Relaxed structures from a DFT study of propene adsorbed on hydroxylated α-Al2O3(0001), with 15.3 bridging OH per nm²

They can include metastable forms and reference structures, such as a clean host or a free molecule. Learned potentials proposed many of the starting structures, and made any amorphous part.

The free adsorbate (C3H6), relaxed in r2SCAN+rVV10:
9
C3H6
C 0.977 0.649 0.741
C 0.301 -0.381 0.247
C -0.87 -0.277 -0.67
H 0.706 1.67 0.496
H 1.82 0.508 1.404
H 0.607 -1.389 0.52
H -1.754 -0.748 -0.233
H -0.677 -0.795 -1.613
H -1.109 0.763 -0.892

A slab (Al49C3H27O84), relaxed in r2SCAN+rVV10 with the first 35 atoms held:
163
Lattice="12.5758 0 0 -6.2879 10.891 0 0 0 28" pbc="T T F"
Al 0.001 0 5
Al 8.085 1.556 5
Al 3.594 3.112 5
Al -0.897 4.668 5
Al 7.187 6.224 5
Al 2.696 7.78 5
Al -1.796 9.335 5
O 11.002 0.59 5.137
O 1.299 1.069 5.137
O 3.871 1.453 5.137
O 6.511 2.146 5.137
O 9.383 2.625 5.137
O -0.621 3.009 5.137
O 2.019 3.702 5.137
O 4.892 4.181 5.137
O 7.464 4.565 5.137
O -2.472 5.258 5.137
O 0.401 5.737 5.137
O 2.972 6.121 5.137
O 5.612 6.814 5.137
O -4.091 7.293 5.137
O -1.519 7.677 5.137
O 1.121 8.369 5.137
O 3.994 8.848 5.137
O 6.565 9.233 5.137
O -3.37 9.925 5.137
O -0.498 10.404 5.137
O 2.074 10.789 5.137
Al 5.391 1.038 6.002
Al 0.899 2.594 6.002
Al 8.984 4.149 6.002
Al 4.492 5.705 6.002
Al 0.001 7.261 6.002
Al -4.49 8.817 6.002
Al 3.594 10.373 6.002
Al 2.696 0.519 6.28
Al 10.78 2.075 6.281
Al 6.289 3.631 6.281
Al 1.797 5.187 6.281
Al -2.694 6.743 6.281
Al 5.39 8.299 6.281
Al 0.899 9.854 6.281
O 4.274 0.066 7.28
O 6.789 0.559 7.278
O 9.598 0.933 7.279
O -0.216 1.622 7.281
O 2.297 2.115 7.278
O 5.106 2.489 7.279
O 7.869 3.177 7.281
O 10.382 3.671 7.279
O 0.615 4.045 7.279
O 3.377 4.733 7.281
O 5.891 5.227 7.278
O 8.7 5.601 7.279
O -1.114 6.288 7.28
O 1.399 6.782 7.278
O 4.208 7.156 7.279
O 6.97 7.845 7.281
O -3.093 8.339 7.278
O -0.283 8.712 7.278
O 2.479 9.401 7.28
O 4.992 9.895 7.278
O -4.775 10.268 7.279
Al 8.086 1.554 8.153
Al 3.595 3.111 8.15
Al -0.897 4.666 8.151
Al 7.188 6.222 8.151
Al 2.696 7.778 8.151
Al -1.795 9.334 8.15
Al -6.287 10.89 8.15
Al 5.388 1.038 8.611
Al 0.896 2.595 8.611
Al 8.98 4.149 8.612
Al 4.489 5.706 8.611
Al -0.002 7.262 8.611
Al -4.494 8.818 8.611
Al 3.589 10.373 8.612
O 8.359 0.121 9.463
O 11.185 0.478 9.468
O 1.112 0.965 9.466
O 3.869 1.677 9.464
O 6.694 2.035 9.467
O 9.196 2.52 9.468
O -0.623 3.233 9.464
O 2.203 3.59 9.468
O 4.705 4.077 9.466
O 7.462 4.788 9.464
O -2.289 5.145 9.469
O 0.214 5.633 9.467
O 2.971 6.344 9.464
O 5.796 6.701 9.468
O 8.298 7.188 9.466
O -1.522 7.899 9.461
O 1.305 8.256 9.466
O 3.809 8.743 9.464
O 6.564 9.457 9.464
O -3.188 9.813 9.47
O -0.687 10.298 9.461
Al 2.696 0.518 10.385
Al 10.779 2.074 10.387
Al 6.29 3.628 10.386
Al 1.798 5.187 10.385
Al -2.694 6.742 10.385
Al 5.391 8.297 10.386
Al 0.897 9.851 10.389
Al 12.553 0.021 10.72
Al 8.061 1.571 10.726
Al 3.571 3.133 10.72
Al -0.92 4.689 10.723
Al 7.164 6.244 10.722
Al 2.673 7.802 10.721
Al -1.814 9.353 10.721
O 6.924 0.445 11.593
H 4.831 0.597 11.64
O 9.604 1.098 11.568
O -0.422 1.542 11.629
O 2.448 2 11.612
H 0.329 2.158 11.648
O 5.11 2.658 11.572
O 7.661 3.095 11.631
O -2.044 3.555 11.611
O 0.621 4.212 11.568
O 3.171 4.654 11.629
O 6.042 5.11 11.612
H 3.924 5.269 11.648
O 8.706 5.768 11.568
O -1.32 6.211 11.63
O 1.552 6.667 11.614
H -0.57 6.83 11.65
O 4.215 7.322 11.568
O 6.764 7.765 11.629
O -2.941 8.222 11.611
O -0.277 8.88 11.566
O 2.272 9.321 11.622
O 5.144 9.778 11.611
H 3.017 9.944 11.649
O -4.77 10.438 11.574
O -2.217 10.88 11.625
H 8.416 3.708 11.651
H 7.518 8.379 11.653
H 2.857 1.714 12.432
H -1.646 3.267 12.436
H 6.446 4.824 12.434
H 1.963 6.372 12.43
H -2.532 7.928 12.428
H 5.548 9.488 12.433
H 7.231 0.158 12.457
H 9.768 1.353 12.475
H 5.273 2.938 12.472
H 0.788 4.476 12.472
H 8.872 6.032 12.472
H 4.383 7.587 12.471
H -0.091 9.147 12.47
H -4.627 10.735 12.473
H -2.291 9.783 13.854
H 0.921 8.524 14.542
H -1.541 8.364 14.632
C 0.811 9.599 14.638
H 1.725 10.181 14.644
C -1.69 9.445 14.705
C -0.388 10.17 14.728
H 5.84 0.364 14.803
H -2.268 9.65 15.611

A slab (Al49C3H27O84), relaxed in r2SCAN+rVV10 with the first 35 atoms held:
163
Lattice="12.5758 0 0 -6.2879 10.891 0 0 0 28" pbc="T T F"
Al 0.001 0 5
Al 8.085 1.556 5
Al 3.594 3.112 5
Al -0.897 4.668 5
Al 7.187 6.224 5
Al 2.696 7.78 5
Al -1.796 9.335 5
O 11.002 0.59 5.137
O 1.299 1.069 5.137
O 3.871 1.453 5.137
O 6.511 2.146 5.137
O 9.383 2.625 5.137
O -0.621 3.009 5.137
O 2.019 3.702 5.137
O 4.892 4.181 5.137
O 7.464 4.565 5.137
O -2.472 5.258 5.137
O 0.401 5.737 5.137
O 2.972 6.121 5.137
O 5.612 6.814 5.137
O -4.091 7.293 5.137
O -1.519 7.677 5.137
O 1.121 8.369 5.137
O 3.994 8.848 5.137
O 6.565 9.233 5.137
O -3.37 9.925 5.137
O -0.498 10.404 5.137
O 2.074 10.789 5.137
Al 5.391 1.038 6.002
Al 0.899 2.594 6.002
Al 8.984 4.149 6.002
Al 4.492 5.705 6.002
Al 0.001 7.261 6.002
Al -4.49 8.817 6.002
Al 3.594 10.373 6.002
Al 2.696 0.519 6.281
Al 10.78 2.075 6.281
Al 6.289 3.631 6.281
Al 1.797 5.187 6.281
Al -2.694 6.742 6.281
Al 5.391 8.298 6.281
Al 0.899 9.854 6.281
O 4.276 0.066 7.281
O 6.789 0.559 7.279
O 9.598 0.933 7.279
O -0.216 1.621 7.28
O 2.298 2.115 7.278
O 5.107 2.489 7.279
O 7.868 3.177 7.281
O 10.382 3.67 7.278
O 0.615 4.045 7.279
O 3.377 4.733 7.281
O 5.891 5.227 7.279
O 8.699 5.6 7.278
O -1.114 6.289 7.28
O 1.399 6.783 7.278
O 4.208 7.156 7.28
O 6.969 7.845 7.28
O -3.092 8.339 7.278
O -0.283 8.713 7.279
O 2.479 9.4 7.281
O 4.992 9.894 7.279
O -4.775 10.268 7.279
Al 0.002 -0.001 8.15
Al 8.086 1.554 8.151
Al 3.595 3.11 8.151
Al -0.898 4.666 8.151
Al 7.188 6.223 8.152
Al 2.696 7.778 8.151
Al -1.795 9.334 8.151
Al 5.388 1.037 8.612
Al 0.896 2.595 8.611
Al 8.98 4.15 8.611
Al 4.49 5.706 8.612
Al -0.003 7.261 8.611
Al -4.493 8.817 8.611
Al 3.591 10.373 8.611
O 8.36 0.12 9.464
O 11.185 0.478 9.468
O 1.112 0.966 9.466
O 3.869 1.676 9.465
O 6.694 2.033 9.469
O 9.196 2.52 9.466
O -0.622 3.232 9.463
O 2.203 3.589 9.469
O 4.706 4.076 9.467
O 7.461 4.787 9.464
O -2.288 5.144 9.466
O 0.215 5.632 9.465
O 2.971 6.344 9.464
O 5.795 6.701 9.471
O 8.295 7.185 9.461
O -1.522 7.9 9.46
O 1.305 8.257 9.468
O 3.808 8.744 9.467
O 6.565 9.456 9.465
O -3.187 9.816 9.466
O -0.685 10.299 9.468
Al 2.696 0.517 10.385
Al 10.78 2.075 10.386
Al 6.29 3.629 10.387
Al 1.798 5.185 10.386
Al -2.695 6.74 10.387
Al 5.392 8.297 10.387
Al 0.899 9.852 10.387
Al 12.552 0.021 10.719
Al 8.062 1.576 10.723
Al 3.572 3.132 10.722
Al -0.92 4.69 10.721
Al 7.166 6.243 10.724
Al 2.673 7.799 10.722
Al -1.819 9.348 10.722
O 6.938 0.442 11.612
H 4.828 0.595 11.648
O 9.604 1.099 11.568
O -0.423 1.542 11.629
O 2.45 1.998 11.613
H 0.328 2.159 11.648
O 5.113 2.655 11.57
O 7.662 3.097 11.63
O -2.044 3.555 11.61
O 0.621 4.211 11.568
O 3.171 4.653 11.629
O 6.042 5.11 11.614
O 8.706 5.767 11.569
O -1.324 6.208 11.624
O 1.552 6.666 11.613
O 4.215 7.324 11.57
O 6.766 7.766 11.632
O -2.958 8.224 11.583
H 7.526 8.375 11.645
O -0.277 8.874 11.566
O 2.272 9.32 11.63
O 5.143 9.778 11.611
O -4.772 10.442 11.574
O -2.216 10.873 11.632
H 8.414 3.714 11.651
H 3.925 5.267 11.65
H -0.581 6.832 11.655
H 3.025 9.936 11.65
H 7.337 0.153 12.435
H 2.854 1.716 12.436
H -1.643 3.268 12.434
H 6.45 4.82 12.433
H 1.956 6.375 12.434
H 5.549 9.489 12.432
H 9.771 1.362 12.473
H 5.279 2.925 12.472
H 0.785 4.479 12.472
H 8.889 6.041 12.47
H 4.378 7.591 12.474
H -2.671 7.942 12.456
H -0.106 9.115 12.475
H -4.633 10.742 12.472
H -2.882 10.001 13.834
H 8.074 6.972 14.504
H -4.417 9.412 14.509
C -3.433 6.966 14.699
C -3.34 9.468 14.676
H -2.945 6.003 14.797
C -2.753 8.104 14.812
H -1.683 8.055 15.004
H -3.154 10.064 15.574

A slab (Al49C3H27O84), relaxed in r2SCAN+rVV10 with the first 35 atoms held:
163
Lattice="12.5758 0 0 -6.2879 10.891 0 0 0 28" pbc="T T F"
Al 0.001 0 5
Al 8.085 1.556 5
Al 3.594 3.112 5
Al -0.897 4.668 5
Al 7.187 6.224 5
Al 2.696 7.78 5
Al -1.796 9.335 5
O 11.002 0.59 5.137
O 1.299 1.069 5.137
O 3.871 1.453 5.137
O 6.511 2.146 5.137
O 9.383 2.625 5.137
O -0.621 3.009 5.137
O 2.019 3.702 5.137
O 4.892 4.181 5.137
O 7.464 4.565 5.137
O -2.472 5.258 5.137
O 0.401 5.737 5.137
O 2.972 6.121 5.137
O 5.612 6.814 5.137
O -4.091 7.293 5.137
O -1.519 7.677 5.137
O 1.121 8.369 5.137
O 3.994 8.848 5.137
O 6.565 9.233 5.137
O -3.37 9.925 5.137
O -0.498 10.404 5.137
O 2.074 10.789 5.137
Al 5.391 1.038 6.002
Al 0.899 2.594 6.002
Al 8.984 4.149 6.002
Al 4.492 5.705 6.002
Al 0.001 7.261 6.002
Al -4.49 8.817 6.002
Al 3.594 10.373 6.002
Al 2.696 0.519 6.281
Al 10.78 2.075 6.281
Al 6.289 3.631 6.281
Al 1.797 5.187 6.281
Al -2.694 6.743 6.281
Al 5.39 8.299 6.281
Al 0.899 9.854 6.281
O 4.274 0.066 7.28
O 6.789 0.56 7.278
O 9.598 0.933 7.279
O -0.216 1.621 7.281
O 2.297 2.115 7.278
O 5.106 2.489 7.279
O 7.869 3.177 7.281
O 10.382 3.671 7.279
O 0.615 4.045 7.279
O 3.377 4.733 7.28
O 5.891 5.227 7.278
O 8.7 5.601 7.279
O -1.115 6.288 7.281
O 1.399 6.782 7.278
O 4.208 7.156 7.279
O 6.97 7.845 7.281
O -3.092 8.339 7.278
O -0.284 8.712 7.278
O 2.479 9.401 7.28
O 4.992 9.895 7.278
O -4.775 10.268 7.279
Al 8.086 1.554 8.152
Al 3.595 3.111 8.15
Al -0.897 4.666 8.151
Al 7.188 6.222 8.151
Al 2.696 7.778 8.15
Al -1.795 9.334 8.151
Al -6.287 10.89 8.151
Al 5.388 1.038 8.611
Al 0.896 2.594 8.611
Al 8.98 4.149 8.612
Al 4.489 5.707 8.611
Al -0.003 7.262 8.611
Al -4.493 8.818 8.611
Al 3.59 10.374 8.612
O 8.359 0.121 9.462
O 11.186 0.478 9.469
O 1.112 0.965 9.466
O 3.87 1.677 9.465
O 6.693 2.036 9.467
O 9.196 2.52 9.468
O -0.623 3.232 9.464
O 2.203 3.59 9.468
O 4.705 4.077 9.466
O 7.462 4.788 9.464
O -2.289 5.145 9.469
O 0.213 5.632 9.466
O 2.971 6.344 9.463
O 5.796 6.701 9.469
O 8.298 7.188 9.467
O -1.522 7.899 9.463
O 1.305 8.256 9.466
O 3.808 8.743 9.464
O 6.564 9.456 9.464
O -3.188 9.812 9.47
O -0.687 10.297 9.461
Al 2.697 0.517 10.385
Al 10.78 2.073 10.387
Al 6.29 3.629 10.385
Al 1.797 5.187 10.386
Al -2.694 6.741 10.386
Al 5.391 8.297 10.386
Al 0.896 9.85 10.388
Al 12.554 0.02 10.722
Al 8.061 1.572 10.725
Al 3.57 3.134 10.72
Al -0.921 4.689 10.723
Al 7.165 6.244 10.722
Al 2.673 7.802 10.721
Al -1.815 9.353 10.724
O 6.923 0.445 11.59
H 4.834 0.596 11.623
O 9.604 1.097 11.569
O -0.423 1.542 11.629
O 2.445 2.001 11.608
H 0.33 2.157 11.649
O 5.11 2.661 11.573
O 7.661 3.094 11.633
O -2.044 3.555 11.612
O 0.621 4.212 11.569
O 3.17 4.654 11.629
O 6.043 5.11 11.613
H 3.923 5.27 11.649
O 8.706 5.767 11.569
O -1.32 6.211 11.629
O 1.551 6.667 11.612
O 4.215 7.322 11.568
O 6.764 7.765 11.629
O -2.941 8.222 11.614
O -0.277 8.882 11.571
O 2.273 9.322 11.621
O 5.144 9.778 11.612
H 3.019 9.944 11.648
O -4.767 10.436 11.569
O -2.215 10.881 11.626
H 8.416 3.707 11.651
H -0.57 6.829 11.65
H 7.518 8.379 11.65
H 7.237 0.15 12.449
H 2.84 1.718 12.436
H -1.644 3.267 12.436
H 6.45 4.824 12.433
H 1.956 6.376 12.432
H -2.529 7.93 12.431
H 5.548 9.488 12.434
H 9.77 1.356 12.474
H 5.269 2.955 12.469
H 0.786 4.478 12.473
H 8.872 6.034 12.472
H 4.381 7.588 12.471
H -0.101 9.156 12.474
H -4.606 10.703 12.473
H 4.921 1.033 13.875
H 6.502 1.51 14.521
H 1.822 10.51 14.504
H 1.183 8.785 14.64
C 0.97 9.847 14.624
C 5.635 0.866 14.687
C -0.27 10.318 14.73
H -1.09 9.611 14.846
H 5.146 1.168 15.618

A slab (Al49C3H27O84), relaxed in r2SCAN+rVV10 with the first 35 atoms held:
163
Lattice="12.5758 0 0 -6.2879 10.891 0 0 0 28" pbc="T T F"
Al 0.001 0 5
Al 8.085 1.556 5
Al 3.594 3.112 5
Al -0.897 4.668 5
Al 7.187 6.224 5
Al 2.696 7.78 5
Al -1.796 9.335 5
O 11.002 0.59 5.137
O 1.299 1.069 5.137
O 3.871 1.453 5.137
O 6.511 2.146 5.137
O 9.383 2.625 5.137
O -0.621 3.009 5.137
O 2.019 3.702 5.137
O 4.892 4.181 5.137
O 7.464 4.565 5.137
O -2.472 5.258 5.137
O 0.401 5.737 5.137
O 2.972 6.121 5.137
O 5.612 6.814 5.137
O -4.091 7.293 5.137
O -1.519 7.677 5.137
O 1.121 8.369 5.137
O 3.994 8.848 5.137
O 6.565 9.233 5.137
O -3.37 9.925 5.137
O -0.498 10.404 5.137
O 2.074 10.789 5.137
Al 5.391 1.038 6.002
Al 0.899 2.594 6.002
Al 8.984 4.149 6.002
Al 4.492 5.705 6.002
Al 0.001 7.261 6.002
Al -4.49 8.817 6.002
Al 3.594 10.373 6.002
Al 2.696 0.519 6.281
Al 10.78 2.075 6.281
Al 6.289 3.631 6.281
Al 1.797 5.187 6.281
Al -2.694 6.743 6.281
Al 5.39 8.299 6.281
Al 0.899 9.854 6.28
O 4.274 0.066 7.28
O 6.789 0.56 7.277
O 9.598 0.933 7.279
O -0.216 1.621 7.281
O 2.297 2.115 7.279
O 5.106 2.489 7.279
O 7.869 3.177 7.281
O 10.382 3.671 7.279
O 0.615 4.045 7.279
O 3.377 4.733 7.281
O 5.891 5.227 7.278
O 8.7 5.601 7.279
O -1.114 6.288 7.28
O 1.399 6.782 7.278
O 4.208 7.156 7.279
O 6.97 7.845 7.281
O -3.092 8.338 7.278
O -0.284 8.711 7.278
O 2.479 9.4 7.28
O 4.992 9.895 7.278
O -4.775 10.268 7.279
Al 8.086 1.555 8.151
Al 3.595 3.11 8.15
Al -0.897 4.666 8.151
Al 7.188 6.222 8.151
Al 2.695 7.778 8.15
Al -1.795 9.334 8.152
Al -6.286 10.89 8.151
Al 5.388 1.038 8.611
Al 0.896 2.594 8.611
Al 8.981 4.15 8.612
Al 4.489 5.706 8.611
Al -0.003 7.262 8.611
Al -4.493 8.818 8.612
Al 3.59 10.374 8.611
O 8.359 0.12 9.462
O 11.186 0.477 9.47
O 1.112 0.965 9.467
O 3.87 1.677 9.465
O 6.694 2.036 9.466
O 9.196 2.521 9.467
O -0.622 3.233 9.464
O 2.203 3.59 9.468
O 4.705 4.077 9.467
O 7.462 4.788 9.465
O -2.288 5.145 9.469
O 0.214 5.632 9.466
O 2.971 6.344 9.463
O 5.796 6.701 9.469
O 8.298 7.188 9.467
O -1.522 7.899 9.463
O 1.305 8.256 9.466
O 3.808 8.744 9.465
O 6.564 9.456 9.464
O -3.187 9.812 9.469
O -0.687 10.297 9.46
Al 2.697 0.517 10.386
Al 10.78 2.074 10.387
Al 6.29 3.628 10.386
Al 1.798 5.186 10.386
Al -2.693 6.742 10.386
Al 5.391 8.297 10.385
Al 0.895 9.85 10.387
Al 12.554 0.021 10.723
Al 8.062 1.573 10.723
Al 3.57 3.132 10.721
Al -0.92 4.689 10.723
Al 7.165 6.244 10.722
Al 2.673 7.8 10.72
Al -1.815 9.354 10.724
O 6.924 0.447 11.586
H 4.827 0.596 11.645
O 9.605 1.098 11.566
O -0.422 1.542 11.629
O 2.447 1.999 11.611
H 0.331 2.157 11.649
O 5.11 2.66 11.574
O 7.663 3.094 11.632
O -2.044 3.555 11.612
O 0.621 4.212 11.568
O 3.171 4.654 11.629
O 6.043 5.11 11.614
H 3.923 5.269 11.648
O 8.706 5.767 11.569
O -1.32 6.211 11.63
O 1.551 6.667 11.612
O 4.215 7.322 11.567
O 6.764 7.765 11.629
O -2.941 8.222 11.614
H 7.519 8.379 11.649
O -0.277 8.882 11.569
O 2.275 9.323 11.62
O 5.145 9.777 11.616
H 3.022 9.945 11.627
O -4.768 10.434 11.569
O -2.219 10.878 11.628
H 8.417 3.708 11.65
H -0.569 6.829 11.651
H 2.85 1.711 12.433
H -1.642 3.265 12.435
H 6.452 4.823 12.433
H 1.955 6.376 12.433
H -2.53 7.931 12.432
H 5.56 9.482 12.43
H 7.227 0.166 12.451
H 9.761 1.361 12.472
H 5.264 2.954 12.472
H 0.788 4.475 12.473
H 8.873 6.033 12.472
H 4.385 7.585 12.471
H -0.111 9.162 12.474
H -4.602 10.7 12.473
H 2.869 10.412 13.933
H 5.764 0.439 14.446
H 8.192 0.902 14.508
C -0.284 10.285 14.613
H -1.118 9.595 14.653
C 0.973 9.872 14.749
C 2.176 10.753 14.708
H 1.167 8.81 14.891
H 2.715 10.718 15.66
